Relaxed surfaces of BeGa2GeAs4 (I-42m)

Miller indices refer to the conventional cell with roughly a = 5.5 Å, c = 11.0 Å. A slab's termination, or an adsorbate's site, needn't be the most stable one. Unless it was free, the lattice is the bulk crystal's, which may come from another functional.

A (110) slab (12 As, 3 Be, 6 Ga and 3 Ge atoms), relaxed in r2SCAN+rVV10 with the first 8 atoms held:
24
Lattice="6.7721 0 0 -2.2839 6.3754 0 0 0 23.7909" pbc="T T F"
As 3.325 2.427 10.868
Ga 3.386 0 10.973
Ga -1.142 3.188 10.973
As -1.203 5.614 11.078
Be 0 0 12.923
As -0.019 2.269 12.923
Ge 2.244 3.188 12.923
As 2.345 5.628 12.923
As 3.155 2.547 6.871
As -1.314 5.692 6.894
Ga 3.117 0.276 7.499
Ga 5.279 3.348 7.499
Be 2.305 3.145 8.938
Ge 6.767 0.003 9.017
As 0.134 2.439 9.011
As 2.237 5.427 9.011
As -1.157 5.582 14.757
Ga -1.115 3.151 14.942
Ga 1.145 6.362 14.942
As 3.335 2.42 14.961
Ge 6.47 0.213 16.4
Be 1.95 3.395 16.378
As -0.012 2.49 17.057
As 2.14 5.547 17.057

A (102) slab (24 As, 6 Be, 12 Ga and 6 Ge atoms), relaxed in r2SCAN+rVV10:
48
Lattice="5.5131 0 0 0 15.628 0 0 0 23.9005" pbc="T T F"
As 1.364 3.867 6.805
As 1.403 11.586 6.769
As 1.198 0.001 6.905
As 1.273 7.922 6.859
Ge 2.475 1.872 7.542
Ga 2.469 5.938 7.488
Be 2.457 9.749 7.468
Ga 2.441 13.606 7.463
Ga 0.149 11.706 8.85
As 4.139 9.791 8.912
Ga 0.078 3.917 8.952
Ge 0.095 7.85 8.978
As 4.309 13.76 8.999
Be 0.098 15.604 8.976
As 4.321 1.836 9.063
As 4.174 5.874 9.166
As 1.404 0 10.846
As 1.519 4.015 10.936
Ga 2.827 1.97 11.029
Be 2.836 5.866 11.016
As 1.533 7.731 10.971
Ga 2.842 9.792 10.983
As 1.35 11.719 11.012
Ge 2.848 13.65 10.981
Ga 0.07 0.01 12.871
Ge 0.092 3.957 12.919
As 4.106 5.888 12.889
Ga 0.085 7.816 12.917
As 4.29 9.876 12.93
Be 0.079 11.741 12.884
As 4.275 13.592 12.965
As 4.161 1.979 13.054
As 1.418 11.733 14.735
As 1.564 0.143 14.838
Be 2.854 2.003 14.925
As 1.552 3.848 14.901
Ge 2.851 9.758 14.922
Ga 2.835 13.69 14.949
As 1.383 7.816 14.989
Ga 2.906 5.901 15.051
Ge 5.231 0.108 16.358
Ga 5.197 4.002 16.437
Be 5.213 7.858 16.433
Ga 5.226 11.669 16.413
As 3.954 1.979 16.995
As 4.029 9.686 17.041
As 4.16 6.021 17.131
As 4.12 13.74 17.095

A (211) slab (20 As, 5 Be, 10 Ga and 5 Ge atoms), relaxed in r2SCAN+rVV10 with the first 15 atoms held:
40
Lattice="6.7721 0 0 0.0398 10.3271 0 0 0 25.756" pbc="T T F"
As 2.385 2.172 10.862
Ga 3.426 8.12 11.182
As 1.121 8.785 11.566
Ge 2.284 4.432 11.783
As 0.02 5.283 12.13
Ga 1.142 0.744 12.385
As 5.609 1.489 12.575
Be 0.04 7.384 12.987
As 4.669 8.076 13.269
Ga 5.67 3.696 13.588
As 3.365 4.361 13.973
Ge 4.528 0.009 14.19
As 2.264 0.859 14.537
Ga 3.426 6.648 14.792
As 1.121 7.393 14.982
As 2.1 3.862 7.128
As 0.985 10.28 7.575
Ge 3.911 2.497 7.676
Ga 3.27 0.092 7.991
As 0.03 6.628 8.164
Be 1.979 5.623 8.501
Ga 1.11 2.167 8.694
As 5.644 2.947 9.256
Ge 0.179 8.75 9.311
As 4.687 9.662 9.776
Ga 5.754 5.29 9.901
As 3.393 5.912 10.176
Be 4.552 1.468 10.621
Be 2.346 2.935 15.478
As 0.185 3.656 15.743
Ga 1.254 9.543 16.116
As 5.621 10.289 16.407
Ge 0.182 5.965 16.628
Ga 5.245 2.355 16.855
As 4.69 6.726 16.939
Be 4.188 8.812 17.35
As 3.094 2.821 17.684
Ga 3.132 5.19 17.902
As 2.215 8.991 18.294
As 1.368 6.648 18.697

A (103) slab (32 As, 8 Be, 16 Ga and 8 Ge atoms), relaxed in r2SCAN+rVV10:
64
Lattice="5.5131 0 0 0 19.905 0 0 0 26.21" pbc="T T F"
As 4.143 5.027 7.028
Ge 4.901 2.73 7.447
As 2.144 14.205 7.627
As 3.874 9.044 7.891
As 1.377 18.619 7.907
Ga 5.129 6.969 8.074
Ga 2.61 16.523 8.283
As 1.532 2.529 8.66
Be 2.527 0.458 8.751
Be 4.974 10.729 8.814
As 4.012 12.856 8.861
Ga 2.779 4.627 9.042
Ga 0.287 14.451 9.359
As 1.334 6.534 9.687
As 4.356 16.376 9.909
Ge 2.694 8.554 9.954
Ge 0.179 18.375 10.012
As 4.175 0.386 10.253
As 1.217 10.521 10.298
Ga 0.062 2.353 10.66
Ga 2.798 12.328 10.914
As 4.219 4.368 11.025
As 1.507 14.284 11.434
Be 5.49 6.187 11.482
Be 2.901 16.068 11.692
As 4.175 8.03 11.881
As 1.608 17.922 11.961
Ga 2.902 0.036 12.319
Ga 0.01 9.995 12.369
As 1.384 1.924 12.66
Ge 2.776 3.901 12.93
As 4.067 11.853 12.922
As 1.31 5.843 13.288
Ge 0.019 13.795 13.28
As 4.14 15.772 13.55
Ga 2.767 7.701 13.841
Ga 0.145 17.66 13.891
As 4.365 19.679 14.249
As 1.418 9.666 14.329
Be 0.144 1.628 14.518
Be 2.734 11.508 14.728
As 4.264 3.412 14.776
As 1.462 13.327 15.185
Ga 0.042 5.368 15.296
Ga 2.819 15.342 15.55
As 3.974 7.175 15.912
As 1.418 17.31 15.957
Ge 2.936 19.226 16.198
As 1.599 1.32 16.301
Ge 5.45 9.142 16.256
As 4.09 11.162 16.523
Ga 3.044 3.244 16.85
Ga 0.022 13.069 17.168
As 1.256 4.84 17.349
Be 2.217 6.967 17.396
Be 5.284 17.238 17.459
As 4.289 15.167 17.55
Ga 5.367 1.173 17.927
Ga 2.372 10.727 18.136
As 1.118 8.652 18.319
As 4.134 18.982 18.303
As 4.901 3.491 18.583
Ge 2.145 14.965 18.763
As 1.386 12.669 19.182
